Relaxed structures: Rh6Pt

A uniaxial stress strained Rh6Pt along [010]. Positive strain is tensile. The atoms and the rest of the lattice relaxed, so that the only stress is the imposed one.

Rh6Pt (C2/m), relaxed in PBEsol:
{"group": "C2/m", "cell": {"a": 8.495, "b": 3.799, "c": 6.011, "beta": 98.15}, "sites": [["Pt", "2a", 0, 0, 0], ["Rh", "4i", 0.0729, 0.5, 0.712], ["Rh", "4i", 0.143, 0, 0.4314], ["Rh", "4i", 0.2148, 0.5, 0.1464]]}

Rh6Pt (C2/m), relaxed in r2SCAN+rVV10:
{"group": "C2/m", "cell": {"a": 8.512, "b": 3.806, "c": 6.024, "beta": 98.14}, "sites": [["Pt", "2a", 0, 0, 0], ["Rh", "4i", 0.073, 0.5, 0.712], ["Rh", "4i", 0.1429, 0, 0.4315], ["Rh", "4i", 0.2148, 0.5, 0.1467]]}

Rh6Pt (C2/m), relaxed in HSE06:
{"group": "C2/m", "cell": {"a": 8.491, "b": 3.799, "c": 6.015, "beta": 98.12}, "sites": [["Pt", "2a", 0, 0, 0], ["Rh", "4i", 0.0732, 0.5, 0.7123], ["Rh", "4i", 0.1428, 0, 0.4322], ["Rh", "4i", 0.215, 0.5, 0.1478]]}

Rh6Pt (C2/m), -0.8% uniaxial strain along [010], relaxed in r2SCAN:
{"group": "C2/m", "cell": {"a": 8.563, "b": 3.788, "c": 6.06, "beta": 98.14}, "sites": [["Pt", "2a", 0, 0, 0], ["Rh", "4i", 0.073, 0.5, 0.7119], ["Rh", "4i", 0.1429, 0, 0.4316], ["Rh", "4i", 0.215, 0.5, 0.1469]]}

Rh6Pt (C2/m), -0.8% uniaxial strain along [010], relaxed in PBEsol:
{"group": "C2/m", "cell": {"a": 8.517, "b": 3.768, "c": 6.026, "beta": 98.14}, "sites": [["Pt", "2a", 0, 0, 0], ["Rh", "4i", 0.0728, 0.5, 0.7119], ["Rh", "4i", 0.143, 0, 0.4314], ["Rh", "4i", 0.2149, 0.5, 0.1465]]}

Rh6Pt (C2/m), -0.8% uniaxial strain along [010], relaxed in HSE06:
{"group": "C2/m", "cell": {"a": 8.513, "b": 3.768, "c": 6.03, "beta": 98.12}, "sites": [["Pt", "2a", 0, 0, 0], ["Rh", "4i", 0.0732, 0.5, 0.7122], ["Rh", "4i", 0.1428, 0, 0.4322], ["Rh", "4i", 0.2151, 0.5, 0.1478]]}

Rh6Pt (C2/m), +0.8% uniaxial strain along [010], relaxed in r2SCAN:
{"group": "C2/m", "cell": {"a": 8.518, "b": 3.849, "c": 6.03, "beta": 98.14}, "sites": [["Pt", "2a", 0, 0, 0], ["Rh", "4i", 0.0731, 0.5, 0.7121], ["Rh", "4i", 0.1429, 0, 0.4316], ["Rh", "4i", 0.2148, 0.5, 0.1468]]}

Rh6Pt (C2/m), +0.8% uniaxial strain along [010], relaxed in PBEsol:
{"group": "C2/m", "cell": {"a": 8.473, "b": 3.829, "c": 5.996, "beta": 98.15}, "sites": [["Pt", "2a", 0, 0, 0], ["Rh", "4i", 0.0729, 0.5, 0.7121], ["Rh", "4i", 0.143, 0, 0.4314], ["Rh", "4i", 0.2147, 0.5, 0.1464]]}

Rh6Pt (C2/m), +0.8% uniaxial strain along [010], relaxed in HSE06:
{"group": "C2/m", "cell": {"a": 8.47, "b": 3.829, "c": 6.001, "beta": 98.12}, "sites": [["Pt", "2a", 0, 0, 0], ["Rh", "4i", 0.0733, 0.5, 0.7124], ["Rh", "4i", 0.1429, 0, 0.4321], ["Rh", "4i", 0.2149, 0.5, 0.1477]]}

Rh6Pt (C2/m), +1.6% uniaxial strain along [010], relaxed in r2SCAN:
{"group": "C2/m", "cell": {"a": 8.497, "b": 3.88, "c": 6.016, "beta": 98.15}, "sites": [["Pt", "2a", 0, 0, 0], ["Rh", "4i", 0.0731, 0.5, 0.7122], ["Rh", "4i", 0.143, 0, 0.4316], ["Rh", "4i", 0.2146, 0.5, 0.1467]]}

Rh6Pt (C2/m), +1.6% uniaxial strain along [010], relaxed in PBEsol:
{"group": "C2/m", "cell": {"a": 8.452, "b": 3.859, "c": 5.982, "beta": 98.16}, "sites": [["Pt", "2a", 0, 0, 0], ["Rh", "4i", 0.073, 0.5, 0.7121], ["Rh", "4i", 0.143, 0, 0.4314], ["Rh", "4i", 0.2145, 0.5, 0.1463]]}

Rh6Pt (C2/m), +1.6% uniaxial strain along [010], relaxed in r2SCAN+rVV10:
{"group": "C2/m", "cell": {"a": 8.469, "b": 3.867, "c": 5.995, "beta": 98.15}, "sites": [["Pt", "2a", 0, 0, 0], ["Rh", "4i", 0.0731, 0.5, 0.7122], ["Rh", "4i", 0.143, 0, 0.4315], ["Rh", "4i", 0.2146, 0.5, 0.1466]]}

Rh6Pt (C2/m), +1.6% uniaxial strain along [010], relaxed in HSE06:
{"group": "C2/m", "cell": {"a": 8.45, "b": 3.86, "c": 5.987, "beta": 98.13}, "sites": [["Pt", "2a", 0, 0, 0], ["Rh", "4i", 0.0734, 0.5, 0.7125], ["Rh", "4i", 0.1429, 0, 0.4321], ["Rh", "4i", 0.2148, 0.5, 0.1476]]}

Rh6Pt (C2/m), +1.6% uniaxial strain along [010], other dimensions held, relaxed in r2SCAN:
{"group": "C2/m", "cell": {"a": 8.54, "b": 3.88, "c": 6.045, "beta": 98.14}, "sites": [["Pt", "2a", 0, 0, 0], ["Rh", "4i", 0.0731, 0.5, 0.7121], ["Rh", "4i", 0.143, 0, 0.4316], ["Rh", "4i", 0.2147, 0.5, 0.1468]]}

Rh6Pt (C2/m), +1.6% uniaxial strain along [010], other dimensions held, relaxed in PBEsol:
{"group": "C2/m", "cell": {"a": 8.495, "b": 3.859, "c": 6.011, "beta": 98.15}, "sites": [["Pt", "2a", 0, 0, 0], ["Rh", "4i", 0.073, 0.5, 0.7121], ["Rh", "4i", 0.143, 0, 0.4314], ["Rh", "4i", 0.2146, 0.5, 0.1464]]}

Rh6Pt (C2/m), +1.6% uniaxial strain along [010], other dimensions held, relaxed in HSE06:
{"group": "C2/m", "cell": {"a": 8.491, "b": 3.86, "c": 6.015, "beta": 98.12}, "sites": [["Pt", "2a", 0, 0, 0], ["Rh", "4i", 0.0734, 0.5, 0.7125], ["Rh", "4i", 0.1429, 0, 0.4322], ["Rh", "4i", 0.2148, 0.5, 0.1478]]}
